Crystal record: Zn2In2S2Se3 (P-3m1)

Zn2In2S2Se3 was built from Mg2Al2S2Se3 (P-3m1; itself a constructed crystal) by replacing Mg by Zn, then replacing Al by In.

rev-vdW-DF2: plane-wave DFT (VASP), gave the structure
HSE06+D3(BJ): hybrid DFT (VASP), relaxed for itself
PET-MAD-S 1.6+D3(BJ): machine-learned potential, relaxed for itself

Computing times, on virtual CPUs of a shared Intel Xeon server
Method | k-points | One run
rev-vdW-DF2 (VASP) | 8×8×2 | not given
r2SCAN+D3(BJ) (GPAW) | 8×8×2 | 4 min on 4 CPUs
SCAN+rVV10 (VASP) | 8×8×2 | not given
r2SCANh (VASP) | 5×5×1 | not given
HSE06+D3(BJ) (VASP) | 4×4×1 | not given
PET-MAD-S 1.6+D3(BJ) | n/a | under 1 s on 1 CPU
One run is the wall time to compute the 9-atom cell from scratch, at fixed geometry with those k-points, plus any analysis of its bands, orbitals and charges, which differs between methods. Semilocal runs correct the energies, forces and stresses of HSE06+D3(BJ) (VASP) for a coarse k-mesh, and a single run's time leaves them out.

A machine-learned potential finds that this structure, once disturbed, distorts and gains at least 33 meV per atom. The formation energy's elemental references include the S8 molecule. HSE06+D3(BJ) (VASP): In tests on layered crystals, this functional made a layer's own lattice about 1% too small, and put the layers about 3% too close. The HSE06+D3(BJ) k-mesh is coarse, which can put its gap about 0.05 eV off.

The crystal is trigonal (P-3m1). Its primitive cell in extended XYZ format, in Å:
9
Lattice="3.9207 0 0 -1.9604 3.3954 0 0 0 16.0244" pbc="T T T"
Zn 0 2.264 1.566
Zn 1.96 1.132 14.459
In 0 2.264 10.901
In 1.96 1.132 5.124
S 0 2.264 13.318
S 1.96 1.132 2.707
Se 0 0 0
Se 0 2.264 6.463
Se 1.96 1.132 9.562

At 0 K, rev-vdW-DF2 finds it unstable, with imaginary vibration at the zone centre (down to 84i cm⁻¹).

Property | rev-vdW-DF2 | HSE06+D3(BJ) | PET-MAD-S 1.6+D3(BJ)
Band gap (eV) | 0.22 | 1.34 | n/a
Formation energy (eV/atom) | −0.533 | −0.668 | −0.695
Volume per atom (Å³) | 23.70 | 22.46 | 23.13
Bulk modulus (GPa) | 38 | n/a | 41
Harmonic-mean electron mass (m_e) | n/a | 0.139 | n/a

The rev-vdW-DF2 gap is so narrow that the bands may be crossed or inverted.